Relaxed crystal structures

SrTeS3 (Pna21), relaxed in r2SCAN+rVV10:
{"group": "Pna2_1", "cell": {"a": 7.684, "b": 6.912, "c": 10.045}, "sites": [["Sr", "4a", 0.1056, 0.0414, 0], ["Te", "4a", 0.04, 0.5381, 0.214], ["S", "4a", 0.0368, 0.3576, 0.4965], ["S", "4a", 0.1714, 0.8205, 0.3036], ["S", "4a", 0.2058, 0.8431, 0.6833]]}

NaTlS3 (Cm), relaxed in r2SCAN+rVV10:
{"group": "Cm", "cell": {"a": 8.555, "b": 7.059, "c": 4.406, "beta": 108.47}, "sites": [["Na", "2a", 0, 0, 0], ["Tl", "2a", 0.4376, 0, 0.68], ["S", "2a", 0.7374, 0, 0.3856], ["S", "4b", 0.2633, 0.2618, 0.1218]]}

NaTlS3 (Cmc21), relaxed in r2SCAN+rVV10:
{"group": "Cmc2_1", "cell": {"a": 6.843, "b": 10.21, "c": 6.937}, "sites": [["Na", "4a", 0, 0.406, 0.137], ["Tl", "4a", 0, 0.1098, 0.3746], ["S", "4a", 0, 0.2046, 0.8276], ["S", "8b", 0.2517, 0.1477, -0.0208]]}
